Relaxed structures from a DFT study of an adlayer of PF3 on Si-terminated NiSi2(111)

They can include metastable forms and reference structures, such as a clean host or a free molecule. Learned potentials proposed many of the starting structures, and made any amorphous part.

A slab (F3Ni36PSi72), relaxed in rev-vdW-DF2 with the first 54 atoms held:
112
Lattice="11.5344 0 0 -5.7672 9.9891 0 0 0 27.5" pbc="T T F"
Si 0 2.22 6
Si 3.845 2.22 6
Si 7.69 2.22 6
Si -1.922 5.55 6
Si 1.922 5.55 6
Si 5.767 5.55 6
Si -3.845 8.879 6
Si 0 8.879 6
Si 3.845 8.879 6
Ni 1.922 1.11 6.785
Ni 5.767 1.11 6.785
Ni 9.612 1.11 6.785
Ni 0 4.44 6.785
Ni 3.845 4.44 6.785
Ni 7.69 4.44 6.785
Ni -1.922 7.769 6.785
Ni 1.922 7.769 6.785
Ni 5.767 7.769 6.785
Si 0 0 7.57
Si 3.845 0 7.57
Si 7.69 0 7.57
Si -1.922 3.33 7.57
Si 1.922 3.33 7.57
Si 5.767 3.33 7.57
Si -3.845 6.659 7.57
Si 0 6.659 7.57
Si 3.845 6.659 7.57
Si 1.922 1.11 9.139
Si 5.767 1.11 9.139
Si 9.612 1.11 9.139
Si 0 4.44 9.139
Si 3.845 4.44 9.139
Si 7.69 4.44 9.139
Si -1.922 7.769 9.139
Si 1.922 7.769 9.139
Si 5.767 7.769 9.139
Ni 0 0 9.924
Ni 3.845 0 9.924
Ni 7.69 0 9.924
Ni -1.922 3.33 9.924
Ni 1.922 3.33 9.924
Ni 5.767 3.33 9.924
Ni -3.845 6.659 9.924
Ni 0 6.659 9.924
Ni 3.845 6.659 9.924
Si 0 2.22 10.709
Si 3.845 2.22 10.709
Si 7.69 2.22 10.709
Si -1.922 5.55 10.709
Si 1.922 5.55 10.709
Si 5.767 5.55 10.709
Si -3.845 8.879 10.709
Si 0 8.879 10.709
Si 3.845 8.879 10.709
Si -1.89 3.311 12.274
Si 1.955 3.312 12.272
Si 5.801 3.312 12.272
Si -3.812 6.639 12.272
Si 0.034 6.638 12.272
Si 3.878 6.64 12.273
Si -5.735 9.97 12.272
Si -1.89 9.97 12.274
Si 1.957 9.97 12.272
Ni 0.035 2.199 13.067
Ni 3.881 2.203 13.06
Ni 7.725 2.199 13.069
Ni -1.887 5.529 13.069
Ni 1.957 5.528 13.065
Ni 5.804 5.528 13.064
Ni -3.813 8.856 13.059
Ni 0.039 8.856 13.059
Ni 3.881 8.86 13.065
Si 1.962 1.087 13.847
Si 5.804 1.086 13.847
Si -1.884 7.749 13.847
Si 1.966 7.744 13.85
Si 9.65 1.087 13.854
Si 0.039 4.418 13.854
Si 3.883 4.423 13.852
Si 7.727 4.418 13.854
Si 5.8 7.744 13.852
Si 0.062 2.184 15.447
Si 3.899 2.229 15.435
Si 7.736 2.184 15.447
Si -1.868 5.527 15.447
Si 1.972 5.514 15.447
Si 5.826 5.515 15.448
Si -3.825 8.828 15.435
Si 0.089 8.828 15.433
Si 3.9 8.854 15.447
Ni 1.986 1.073 16.153
Ni 5.813 1.072 16.154
Ni 9.666 1.08 16.163
Ni 0.054 4.407 16.163
Ni 3.9 4.419 16.167
Ni 7.746 4.407 16.162
Ni -1.867 7.749 16.154
Ni 1.987 7.732 16.165
Ni 5.812 7.732 16.167
Si -1.868 9.957 16.797
Si -1.869 3.299 16.864
Si 1.977 3.291 16.907
Si 5.82 3.291 16.907
Si -3.785 6.633 16.907
Si 0.049 6.631 16.904
Si 3.899 6.628 16.879
Si -5.707 9.961 16.907
Si 1.971 9.96 16.904
P -1.87 9.961 19.154
F 3.898 1.359 19.886
F -3.067 9.264 19.89
F -0.664 9.269 19.879

A slab (F3Ni36PSi72), relaxed in rev-vdW-DF2 with the first 54 atoms held:
112
Lattice="11.5344 0 0 -5.7672 9.9891 0 0 0 27.5" pbc="T T F"
Si 0 2.22 6
Si 3.845 2.22 6
Si 7.69 2.22 6
Si -1.922 5.55 6
Si 1.922 5.55 6
Si 5.767 5.55 6
Si -3.845 8.879 6
Si 0 8.879 6
Si 3.845 8.879 6
Ni 1.922 1.11 6.785
Ni 5.767 1.11 6.785
Ni 9.612 1.11 6.785
Ni 0 4.44 6.785
Ni 3.845 4.44 6.785
Ni 7.69 4.44 6.785
Ni -1.922 7.769 6.785
Ni 1.922 7.769 6.785
Ni 5.767 7.769 6.785
Si 0 0 7.57
Si 3.845 0 7.57
Si 7.69 0 7.57
Si -1.922 3.33 7.57
Si 1.922 3.33 7.57
Si 5.767 3.33 7.57
Si -3.845 6.659 7.57
Si 0 6.659 7.57
Si 3.845 6.659 7.57
Si 1.922 1.11 9.139
Si 5.767 1.11 9.139
Si 9.612 1.11 9.139
Si 0 4.44 9.139
Si 3.845 4.44 9.139
Si 7.69 4.44 9.139
Si -1.922 7.769 9.139
Si 1.922 7.769 9.139
Si 5.767 7.769 9.139
Ni 0 0 9.924
Ni 3.845 0 9.924
Ni 7.69 0 9.924
Ni -1.922 3.33 9.924
Ni 1.922 3.33 9.924
Ni 5.767 3.33 9.924
Ni -3.845 6.659 9.924
Ni 0 6.659 9.924
Ni 3.845 6.659 9.924
Si 0 2.22 10.709
Si 3.845 2.22 10.709
Si 7.69 2.22 10.709
Si -1.922 5.55 10.709
Si 1.922 5.55 10.709
Si 5.767 5.55 10.709
Si -3.845 8.879 10.709
Si 0 8.879 10.709
Si 3.845 8.879 10.709
Si -1.889 3.31 12.273
Si 1.957 3.31 12.273
Si 5.801 3.311 12.271
Si -3.812 6.639 12.271
Si 0.033 6.641 12.273
Si 3.879 6.639 12.27
Si -5.733 9.969 12.273
Si -1.887 9.969 12.273
Si 1.955 9.969 12.273
Ni 0.037 2.199 13.065
Ni 3.883 2.201 13.061
Ni 7.725 2.201 13.061
Ni -1.888 5.528 13.062
Ni 1.961 5.528 13.061
Ni 5.804 5.528 13.065
Ni -3.81 8.856 13.061
Ni 0.037 8.858 13.066
Ni 3.883 8.857 13.061
Si 1.964 1.086 13.843
Si 9.648 1.086 13.843
Si 0.039 4.42 13.845
Si 5.806 1.089 13.855
Si 3.884 4.418 13.856
Si 7.728 4.417 13.856
Si -1.885 7.746 13.855
Si 1.963 7.746 13.854
Si 5.806 7.746 13.856
Si 0.055 2.187 15.448
Si 3.902 2.19 15.443
Si 7.743 2.191 15.444
Si -1.87 5.517 15.445
Si 1.978 5.517 15.444
Si 5.821 5.519 15.447
Si -3.791 8.845 15.444
Si 0.054 8.848 15.45
Si 3.901 8.846 15.443
Ni 1.984 1.075 16.135
Ni 9.661 1.075 16.137
Ni 0.055 4.413 16.139
Ni 5.822 1.079 16.16
Ni 3.9 4.409 16.161
Ni 7.742 4.41 16.16
Ni -1.868 7.736 16.16
Ni 1.978 7.737 16.158
Ni 5.822 7.737 16.161
Si -1.866 3.296 16.897
Si 1.973 3.294 16.896
Si 5.821 3.298 16.889
Si -3.79 6.629 16.889
Si 0.054 6.626 16.889
Si 3.899 6.628 16.886
Si -5.713 9.964 16.897
Si -1.87 9.959 16.889
Si 1.978 9.959 16.888
P 0.041 2.167 19.313
F 1.23 1.462 20.113
F 10.371 1.473 20.1
F 0.043 3.54 20.129

A slab (F3Ni36PSi72), relaxed in rev-vdW-DF2 with the first 54 atoms held:
112
Lattice="11.5344 0 0 -5.7672 9.9891 0 0 0 27.5" pbc="T T F"
Si 0 2.22 6
Si 3.845 2.22 6
Si 7.69 2.22 6
Si -1.922 5.55 6
Si 1.922 5.55 6
Si 5.767 5.55 6
Si -3.845 8.879 6
Si 0 8.879 6
Si 3.845 8.879 6
Ni 1.922 1.11 6.785
Ni 5.767 1.11 6.785
Ni 9.612 1.11 6.785
Ni 0 4.44 6.785
Ni 3.845 4.44 6.785
Ni 7.69 4.44 6.785
Ni -1.922 7.769 6.785
Ni 1.922 7.769 6.785
Ni 5.767 7.769 6.785
Si 0 0 7.57
Si 3.845 0 7.57
Si 7.69 0 7.57
Si -1.922 3.33 7.57
Si 1.922 3.33 7.57
Si 5.767 3.33 7.57
Si -3.845 6.659 7.57
Si 0 6.659 7.57
Si 3.845 6.659 7.57
Si 1.922 1.11 9.139
Si 5.767 1.11 9.139
Si 9.612 1.11 9.139
Si 0 4.44 9.139
Si 3.845 4.44 9.139
Si 7.69 4.44 9.139
Si -1.922 7.769 9.139
Si 1.922 7.769 9.139
Si 5.767 7.769 9.139
Ni 0 0 9.924
Ni 3.845 0 9.924
Ni 7.69 0 9.924
Ni -1.922 3.33 9.924
Ni 1.922 3.33 9.924
Ni 5.767 3.33 9.924
Ni -3.845 6.659 9.924
Ni 0 6.659 9.924
Ni 3.845 6.659 9.924
Si 0 2.22 10.709
Si 3.845 2.22 10.709
Si 7.69 2.22 10.709
Si -1.922 5.55 10.709
Si 1.922 5.55 10.709
Si 5.767 5.55 10.709
Si -3.845 8.879 10.709
Si 0 8.879 10.709
Si 3.845 8.879 10.709
Si -1.89 3.305 12.272
Si 1.942 3.305 12.279
Si 5.813 3.303 12.279
Si -3.818 6.639 12.263
Si 0.035 6.639 12.263
Si 3.876 6.655 12.279
Si -5.743 9.975 12.273
Si -1.891 9.976 12.263
Si 1.96 9.973 12.272
Ni 3.88 2.206 13.049
Ni -1.891 5.535 13.042
Ni 1.959 5.528 13.047
Ni 5.796 5.526 13.049
Ni -3.808 8.858 13.044
Ni 0.028 8.859 13.042
Ni 0.012 2.187 13.109
Ni 7.749 2.185 13.108
Ni 3.879 8.885 13.109
Si 1.964 1.089 13.835
Si 5.798 1.088 13.835
Si 0.038 4.425 13.833
Si 7.724 4.424 13.835
Si -1.886 7.748 13.832
Si 1.954 7.744 13.832
Si 5.806 7.743 13.835
Si 3.88 4.42 13.851
Si 9.651 1.087 13.995
Si 3.897 2.201 15.431
Si -1.873 5.54 15.396
Si 1.985 5.513 15.429
Si 5.809 5.514 15.431
Si -3.775 8.839 15.398
Si 0.033 8.841 15.396
Si 0.026 2.178 15.506
Si 7.771 2.173 15.506
Si 3.894 8.877 15.506
Ni 1.984 1.079 16.124
Ni 5.81 1.079 16.124
Ni 0.057 4.421 16.121
Ni 7.738 4.417 16.124
Ni -1.871 7.739 16.147
Ni 1.967 7.729 16.121
Ni 5.824 7.731 16.124
Ni 3.898 4.409 16.159
Ni 9.668 1.078 16.508
Si 1.979 3.304 16.912
Si 5.813 3.303 16.907
Si -1.868 3.46 16.936
Si -3.794 6.63 16.862
Si 0.05 6.63 16.857
Si 3.895 6.623 16.912
Si -5.577 9.879 16.931
Si 1.837 9.877 16.936
Si -1.871 9.96 16.862
P 9.659 1.082 18.652
F -0.685 1.766 19.443
F 8.47 1.769 19.442
F 3.894 9.698 19.442

A slab (F6Ni36P2Si72), relaxed in rev-vdW-DF2 with the first 54 atoms held:
116
Lattice="11.5344 0 0 -5.7672 9.9891 0 0 0 27.5" pbc="T T F"
Si 0 2.22 6
Si 3.845 2.22 6
Si 7.69 2.22 6
Si -1.922 5.55 6
Si 1.922 5.55 6
Si 5.767 5.55 6
Si -3.845 8.879 6
Si 0 8.879 6
Si 3.845 8.879 6
Ni 1.922 1.11 6.785
Ni 5.767 1.11 6.785
Ni 9.612 1.11 6.785
Ni 0 4.44 6.785
Ni 3.845 4.44 6.785
Ni 7.69 4.44 6.785
Ni -1.922 7.769 6.785
Ni 1.922 7.769 6.785
Ni 5.767 7.769 6.785
Si 0 0 7.57
Si 3.845 0 7.57
Si 7.69 0 7.57
Si -1.922 3.33 7.57
Si 1.922 3.33 7.57
Si 5.767 3.33 7.57
Si -3.845 6.659 7.57
Si 0 6.659 7.57
Si 3.845 6.659 7.57
Si 1.922 1.11 9.139
Si 5.767 1.11 9.139
Si 9.612 1.11 9.139
Si 0 4.44 9.139
Si 3.845 4.44 9.139
Si 7.69 4.44 9.139
Si -1.922 7.769 9.139
Si 1.922 7.769 9.139
Si 5.767 7.769 9.139
Ni 0 0 9.924
Ni 3.845 0 9.924
Ni 7.69 0 9.924
Ni -1.922 3.33 9.924
Ni 1.922 3.33 9.924
Ni 5.767 3.33 9.924
Ni -3.845 6.659 9.924
Ni 0 6.659 9.924
Ni 3.845 6.659 9.924
Si 0 2.22 10.709
Si 3.845 2.22 10.709
Si 7.69 2.22 10.709
Si -1.922 5.55 10.709
Si 1.922 5.55 10.709
Si 5.767 5.55 10.709
Si -3.845 8.879 10.709
Si 0 8.879 10.709
Si 3.845 8.879 10.709
Si -1.89 3.312 12.274
Si 1.954 3.31 12.273
Si 5.801 3.311 12.273
Si -3.811 6.639 12.273
Si 0.033 6.639 12.273
Si 3.877 6.641 12.277
Si -5.735 9.971 12.273
Si -1.891 9.97 12.278
Si 1.956 9.971 12.273
Ni 0.036 2.199 13.065
Ni 3.88 2.203 13.063
Ni 7.723 2.199 13.066
Ni -1.888 5.532 13.066
Ni 1.952 5.525 13.058
Ni 5.807 5.526 13.058
Ni -3.813 8.857 13.063
Ni 0.038 8.857 13.062
Ni 3.881 8.866 13.057
Si 3.883 4.425 13.847
Si 1.967 7.744 13.846
Si 5.798 7.743 13.847
Si 1.96 1.088 13.852
Si 5.805 1.088 13.852
Si 9.649 1.094 13.856
Si 0.032 4.416 13.856
Si 7.732 4.415 13.854
Si -1.885 7.748 13.853
Si 3.898 2.235 15.442
Si 7.732 2.182 15.449
Si -1.868 5.532 15.449
Si 1.941 5.497 15.438
Si 5.857 5.497 15.438
Si -3.832 8.825 15.442
Si 0.094 8.825 15.44
Si 3.899 8.89 15.438
Si 0.065 2.183 15.45
Ni 1.984 1.074 16.158
Ni 5.814 1.073 16.158
Ni 9.666 1.09 16.17
Ni 0.044 4.403 16.17
Ni 3.9 4.429 16.156
Ni 7.755 4.402 16.167
Ni -1.868 7.747 16.159
Ni 1.995 7.727 16.155
Ni 5.803 7.726 16.157
Si 3.899 6.628 16.806
Si -1.868 9.958 16.795
Si -1.869 3.299 16.866
Si 1.983 3.297 16.931
Si 5.814 3.295 16.929
Si -3.792 6.636 16.93
Si 0.056 6.637 16.929
Si -5.709 9.953 16.932
Si 1.97 9.952 16.928
P -1.875 9.979 19.134
P 3.877 6.619 19.153
F 3.893 1.382 19.858
F 2.668 5.921 19.87
F 5.07 5.921 19.897
F 3.869 8.001 19.895
F -3.075 9.291 19.876
F -0.674 9.29 19.875

A slab (F6Ni36P2Si72), relaxed in rev-vdW-DF2 with the first 54 atoms held:
116
Lattice="11.5344 0 0 -5.7672 9.9891 0 0 0 27.5" pbc="T T F"
Si 0 2.22 6
Si 3.845 2.22 6
Si 7.69 2.22 6
Si -1.922 5.55 6
Si 1.922 5.55 6
Si 5.767 5.55 6
Si -3.845 8.879 6
Si 0 8.879 6
Si 3.845 8.879 6
Ni 1.922 1.11 6.785
Ni 5.767 1.11 6.785
Ni 9.612 1.11 6.785
Ni 0 4.44 6.785
Ni 3.845 4.44 6.785
Ni 7.69 4.44 6.785
Ni -1.922 7.769 6.785
Ni 1.922 7.769 6.785
Ni 5.767 7.769 6.785
Si 0 0 7.57
Si 3.845 0 7.57
Si 7.69 0 7.57
Si -1.922 3.33 7.57
Si 1.922 3.33 7.57
Si 5.767 3.33 7.57
Si -3.845 6.659 7.57
Si 0 6.659 7.57
Si 3.845 6.659 7.57
Si 1.922 1.11 9.139
Si 5.767 1.11 9.139
Si 9.612 1.11 9.139
Si 0 4.44 9.139
Si 3.845 4.44 9.139
Si 7.69 4.44 9.139
Si -1.922 7.769 9.139
Si 1.922 7.769 9.139
Si 5.767 7.769 9.139
Ni 0 0 9.924
Ni 3.845 0 9.924
Ni 7.69 0 9.924
Ni -1.922 3.33 9.924
Ni 1.922 3.33 9.924
Ni 5.767 3.33 9.924
Ni -3.845 6.659 9.924
Ni 0 6.659 9.924
Ni 3.845 6.659 9.924
Si 0 2.22 10.709
Si 3.845 2.22 10.709
Si 7.69 2.22 10.709
Si -1.922 5.55 10.709
Si 1.922 5.55 10.709
Si 5.767 5.55 10.709
Si -3.845 8.879 10.709
Si 0 8.879 10.709
Si 3.845 8.879 10.709
Si -1.89 3.309 12.273
Si 1.955 3.311 12.277
Si 5.801 3.309 12.273
Si -3.813 6.641 12.277
Si 0.034 6.641 12.273
Si 3.878 6.641 12.273
Si -5.735 9.969 12.273
Si -1.888 9.97 12.273
Si 1.954 9.971 12.274
Ni 0.03 2.195 13.057
Ni 3.885 2.197 13.057
Ni 7.724 2.202 13.066
Ni -1.884 5.527 13.062
Ni 1.958 5.536 13.057
Ni 5.799 5.527 13.063
Ni -3.809 8.862 13.063
Ni 0.033 8.858 13.066
Ni 3.881 8.858 13.064
Si 1.961 1.095 13.847
Si 0.044 4.414 13.845
Si 3.876 4.414 13.847
Si 5.809 1.085 13.853
Si 9.644 1.086 13.855
Si 7.728 4.418 13.852
Si -1.885 7.747 13.852
Si 5.804 7.748 13.852
Si 1.959 7.753 13.855
Si 0.019 2.167 15.438
Si 3.936 2.167 15.437
Si 7.744 2.202 15.449
Si -1.828 5.495 15.439
Si 5.781 5.495 15.442
Si 1.977 5.56 15.437
Si 0.043 8.841 15.449
Si 3.91 8.842 15.45
Si -3.791 8.894 15.442
Ni 1.978 1.099 16.156
Ni 5.833 1.072 16.166
Ni 9.657 1.073 16.169
Ni 0.073 4.397 16.154
Ni 3.881 4.397 16.156
Ni 7.745 4.417 16.158
Ni -1.875 7.732 16.158
Ni 1.977 7.749 16.169
Ni 5.829 7.733 16.157
Si 1.977 3.298 16.805
Si -3.79 6.628 16.794
Si -1.866 3.306 16.928
Si 5.82 3.306 16.929
Si 0.048 6.622 16.928
Si 3.903 6.623 16.931
Si -5.707 9.956 16.931
Si -1.875 9.955 16.928
Si 1.976 9.958 16.866
P -3.814 6.647 19.134
P 1.951 3.302 19.154
F 0.755 2.587 19.876
F 3.155 2.633 19.907
F 1.916 4.689 19.888
F -2.631 5.941 19.886
F 6.503 5.979 19.866
F -3.796 8.04 19.859

A slab (F6Ni36P2Si72), relaxed in rev-vdW-DF2 with the first 54 atoms held:
116
Lattice="11.5344 0 0 -5.7672 9.9891 0 0 0 27.5" pbc="T T F"
Si 0 2.22 6
Si 3.845 2.22 6
Si 7.69 2.22 6
Si -1.922 5.55 6
Si 1.922 5.55 6
Si 5.767 5.55 6
Si -3.845 8.879 6
Si 0 8.879 6
Si 3.845 8.879 6
Ni 1.922 1.11 6.785
Ni 5.767 1.11 6.785
Ni 9.612 1.11 6.785
Ni 0 4.44 6.785
Ni 3.845 4.44 6.785
Ni 7.69 4.44 6.785
Ni -1.922 7.769 6.785
Ni 1.922 7.769 6.785
Ni 5.767 7.769 6.785
Si 0 0 7.57
Si 3.845 0 7.57
Si 7.69 0 7.57
Si -1.922 3.33 7.57
Si 1.922 3.33 7.57
Si 5.767 3.33 7.57
Si -3.845 6.659 7.57
Si 0 6.659 7.57
Si 3.845 6.659 7.57
Si 1.922 1.11 9.139
Si 5.767 1.11 9.139
Si 9.612 1.11 9.139
Si 0 4.44 9.139
Si 3.845 4.44 9.139
Si 7.69 4.44 9.139
Si -1.922 7.769 9.139
Si 1.922 7.769 9.139
Si 5.767 7.769 9.139
Ni 0 0 9.924
Ni 3.845 0 9.924
Ni 7.69 0 9.924
Ni -1.922 3.33 9.924
Ni 1.922 3.33 9.924
Ni 5.767 3.33 9.924
Ni -3.845 6.659 9.924
Ni 0 6.659 9.924
Ni 3.845 6.659 9.924
Si 0 2.22 10.709
Si 3.845 2.22 10.709
Si 7.69 2.22 10.709
Si -1.922 5.55 10.709
Si 1.922 5.55 10.709
Si 5.767 5.55 10.709
Si -3.845 8.879 10.709
Si 0 8.879 10.709
Si 3.845 8.879 10.709
Si -1.889 3.311 12.274
Si 1.954 3.311 12.274
Si 5.8 3.299 12.27
Si -3.814 6.638 12.274
Si 0.033 6.643 12.276
Si 3.879 6.639 12.274
Si -5.733 9.975 12.271
Si -1.895 9.968 12.276
Si 1.96 9.969 12.277
Ni 5.802 5.513 13.042
Ni 0.035 2.202 13.064
Ni 3.877 2.196 13.068
Ni 7.728 2.197 13.071
Ni -1.887 5.531 13.064
Ni 1.957 5.53 13.062
Ni -3.821 8.856 13.07
Ni 0.035 8.864 13.063
Ni 3.892 8.858 13.068
Si 0.037 4.415 13.848
Si 3.878 4.414 13.847
Si 7.732 4.415 13.848
Si -1.887 7.751 13.844
Si 1.963 7.751 13.843
Si 1.954 1.089 13.857
Si 5.805 1.091 13.857
Si 9.656 1.09 13.858
Si 5.804 7.727 13.88
Si -1.841 5.512 15.442
Si 1.952 5.513 15.443
Si 5.821 5.467 15.407
Si -3.807 8.879 15.448
Si 0.054 8.852 15.441
Si 3.913 8.88 15.447
Si 0.054 2.187 15.451
Si 3.898 2.191 15.452
Si 7.744 2.191 15.454
Ni -1.876 7.744 16.147
Ni 1.985 7.745 16.145
Ni 1.972 1.085 16.17
Ni 5.822 1.086 16.166
Ni 9.671 1.086 16.173
Ni 0.055 4.407 16.169
Ni 3.889 4.413 16.162
Ni 7.757 4.414 16.164
Ni 5.821 7.704 16.202
Si -3.786 6.623 16.836
Si 3.895 6.623 16.839
Si -1.869 3.3 16.903
Si 1.978 3.3 16.902
Si 5.823 3.312 16.924
Si 0.055 6.645 16.902
Si -5.714 9.947 16.949
Si -1.868 9.956 16.894
Si 1.974 9.956 16.895
P 3.425 6.539 19.176
P -3.333 6.578 19.176
F -1.975 5.98 19.691
F 2.058 5.957 19.687
F 3.427 7.923 19.92
F -3.309 7.974 19.896
F 4.406 5.743 20.114
F 7.211 5.814 20.13

A slab (F6Ni36P2Si72), relaxed in rev-vdW-DF2 with the first 54 atoms held:
116
Lattice="11.5344 0 0 -5.7672 9.9891 0 0 0 27.5" pbc="T T F"
Si 0 2.22 6
Si 3.845 2.22 6
Si 7.69 2.22 6
Si -1.922 5.55 6
Si 1.922 5.55 6
Si 5.767 5.55 6
Si -3.845 8.879 6
Si 0 8.879 6
Si 3.845 8.879 6
Ni 1.922 1.11 6.785
Ni 5.767 1.11 6.785
Ni 9.612 1.11 6.785
Ni 0 4.44 6.785
Ni 3.845 4.44 6.785
Ni 7.69 4.44 6.785
Ni -1.922 7.769 6.785
Ni 1.922 7.769 6.785
Ni 5.767 7.769 6.785
Si 0 0 7.57
Si 3.845 0 7.57
Si 7.69 0 7.57
Si -1.922 3.33 7.57
Si 1.922 3.33 7.57
Si 5.767 3.33 7.57
Si -3.845 6.659 7.57
Si 0 6.659 7.57
Si 3.845 6.659 7.57
Si 1.922 1.11 9.139
Si 5.767 1.11 9.139
Si 9.612 1.11 9.139
Si 0 4.44 9.139
Si 3.845 4.44 9.139
Si 7.69 4.44 9.139
Si -1.922 7.769 9.139
Si 1.922 7.769 9.139
Si 5.767 7.769 9.139
Ni 0 0 9.924
Ni 3.845 0 9.924
Ni 7.69 0 9.924
Ni -1.922 3.33 9.924
Ni 1.922 3.33 9.924
Ni 5.767 3.33 9.924
Ni -3.845 6.659 9.924
Ni 0 6.659 9.924
Ni 3.845 6.659 9.924
Si 0 2.22 10.709
Si 3.845 2.22 10.709
Si 7.69 2.22 10.709
Si -1.922 5.55 10.709
Si 1.922 5.55 10.709
Si 5.767 5.55 10.709
Si -3.845 8.879 10.709
Si 0 8.879 10.709
Si 3.845 8.879 10.709
Si -1.891 3.31 12.273
Si 1.956 3.311 12.273
Si 5.799 3.311 12.274
Si -3.813 6.639 12.273
Si 0.032 6.641 12.277
Si 3.878 6.639 12.273
Si -5.735 9.971 12.278
Si -1.889 9.971 12.273
Si 1.955 9.971 12.273
Ni 0.035 2.203 13.063
Ni 3.877 2.199 13.066
Ni 7.725 2.199 13.065
Ni -1.893 5.525 13.057
Ni 1.962 5.527 13.058
Ni 5.801 5.531 13.066
Ni -3.807 8.857 13.062
Ni 0.036 8.866 13.058
Ni 3.877 8.857 13.063
Si 0.038 4.425 13.847
Si -1.878 7.744 13.846
Si 1.954 7.744 13.847
Si 1.96 1.088 13.852
Si 5.804 1.094 13.856
Si 9.649 1.088 13.852
Si 3.886 4.415 13.854
Si 7.722 4.416 13.856
Si 5.805 7.748 13.852
Si 0.053 2.235 15.442
Si 3.887 2.182 15.449
Si -1.905 5.496 15.438
Si 2.012 5.498 15.438
Si 5.821 5.531 15.449
Si -3.751 8.825 15.44
Si 3.858 8.825 15.442
Si 0.055 8.89 15.438
Si 7.754 2.182 15.45
Ni 1.969 1.073 16.158
Ni 5.821 1.09 16.17
Ni 9.674 1.074 16.157
Ni 0.055 4.429 16.156
Ni 3.909 4.402 16.167
Ni 7.734 4.403 16.17
Ni -1.85 7.727 16.155
Ni 1.959 7.727 16.156
Ni 5.822 7.747 16.158
Si 0.054 6.628 16.806
Si -5.713 9.957 16.795
Si -1.862 3.297 16.931
Si 1.969 3.295 16.929
Si 5.82 3.299 16.866
Si -3.789 6.636 16.929
Si 3.898 6.636 16.929
Si -1.874 9.952 16.929
Si 1.981 9.953 16.931
P -5.728 9.963 19.133
P 0.051 6.63 19.152
F 0.039 1.362 19.867
F -1.151 5.938 19.886
F 1.251 5.936 19.888
F 0.052 8.017 19.887
F -4.53 9.269 19.873
F 4.603 9.272 19.865

A slab (F9Ni36P3Si72), relaxed in rev-vdW-DF2 with the first 54 atoms held:
120
Lattice="11.5344 0 0 -5.7672 9.9891 0 0 0 27.5" pbc="T T F"
Si 0 2.22 6
Si 3.845 2.22 6
Si 7.69 2.22 6
Si -1.922 5.55 6
Si 1.922 5.55 6
Si 5.767 5.55 6
Si -3.845 8.879 6
Si 0 8.879 6
Si 3.845 8.879 6
Ni 1.922 1.11 6.785
Ni 5.767 1.11 6.785
Ni 9.612 1.11 6.785
Ni 0 4.44 6.785
Ni 3.845 4.44 6.785
Ni 7.69 4.44 6.785
Ni -1.922 7.769 6.785
Ni 1.922 7.769 6.785
Ni 5.767 7.769 6.785
Si 0 0 7.57
Si 3.845 0 7.57
Si 7.69 0 7.57
Si -1.922 3.33 7.57
Si 1.922 3.33 7.57
Si 5.767 3.33 7.57
Si -3.845 6.659 7.57
Si 0 6.659 7.57
Si 3.845 6.659 7.57
Si 1.922 1.11 9.139
Si 5.767 1.11 9.139
Si 9.612 1.11 9.139
Si 0 4.44 9.139
Si 3.845 4.44 9.139
Si 7.69 4.44 9.139
Si -1.922 7.769 9.139
Si 1.922 7.769 9.139
Si 5.767 7.769 9.139
Ni 0 0 9.924
Ni 3.845 0 9.924
Ni 7.69 0 9.924
Ni -1.922 3.33 9.924
Ni 1.922 3.33 9.924
Ni 5.767 3.33 9.924
Ni -3.845 6.659 9.924
Ni 0 6.659 9.924
Ni 3.845 6.659 9.924
Si 0 2.22 10.709
Si 3.845 2.22 10.709
Si 7.69 2.22 10.709
Si -1.922 5.55 10.709
Si 1.922 5.55 10.709
Si 5.767 5.55 10.709
Si -3.845 8.879 10.709
Si 0 8.879 10.709
Si 3.845 8.879 10.709
Si -1.889 3.31 12.273
Si 1.956 3.311 12.273
Si 5.799 3.311 12.279
Si -3.811 6.64 12.273
Si 0.032 6.641 12.279
Si 3.878 6.64 12.273
Si -5.735 9.971 12.279
Si -1.889 9.97 12.273
Si 1.956 9.97 12.273
Ni 0.036 2.206 13.059
Ni 3.875 2.196 13.059
Ni 7.73 2.197 13.059
Ni -1.893 5.526 13.059
Ni 1.962 5.527 13.059
Ni 5.803 5.536 13.059
Ni -3.805 8.856 13.059
Ni 0.036 8.865 13.059
Ni 3.875 8.855 13.059
Si 1.954 1.085 13.852
Si 5.805 1.095 13.852
Si 9.655 1.085 13.852
Si 0.037 4.425 13.852
Si 3.888 4.415 13.852
Si 7.721 4.415 13.852
Si -1.879 7.744 13.852
Si 1.954 7.745 13.852
Si 5.804 7.754 13.852
Si 0.054 2.235 15.443
Si 3.859 2.166 15.443
Si 7.784 2.166 15.444
Si -1.909 5.495 15.443
Si 2.016 5.495 15.444
Si 5.821 5.565 15.443
Si -3.751 8.825 15.444
Si 3.859 8.825 15.443
Si 0.054 8.894 15.443
Ni 1.961 1.069 16.16
Ni 5.822 1.096 16.16
Ni 9.682 1.069 16.16
Ni 0.054 4.426 16.161
Ni 3.915 4.399 16.16
Ni 7.729 4.399 16.161
Ni -1.852 7.729 16.16
Ni 1.961 7.729 16.16
Ni 5.822 7.756 16.16
Si 5.822 3.298 16.805
Si 0.054 6.628 16.805
Si -5.713 9.958 16.805
Si -1.869 3.299 16.951
Si 1.976 3.299 16.951
Si -3.791 6.628 16.951
Si 3.899 6.629 16.951
Si -1.869 9.958 16.951
Si 1.976 9.958 16.951
P 5.81 3.301 19.146
P 0.044 6.637 19.146
P -5.718 9.961 19.146
F 0.05 1.359 19.883
F 4.607 2.607 19.879
F 7.008 2.608 19.889
F 5.808 4.688 19.884
F -1.158 5.946 19.883
F 1.243 5.946 19.89
F 0.043 8.026 19.879
F -4.517 9.268 19.885
F 4.616 9.268 19.884
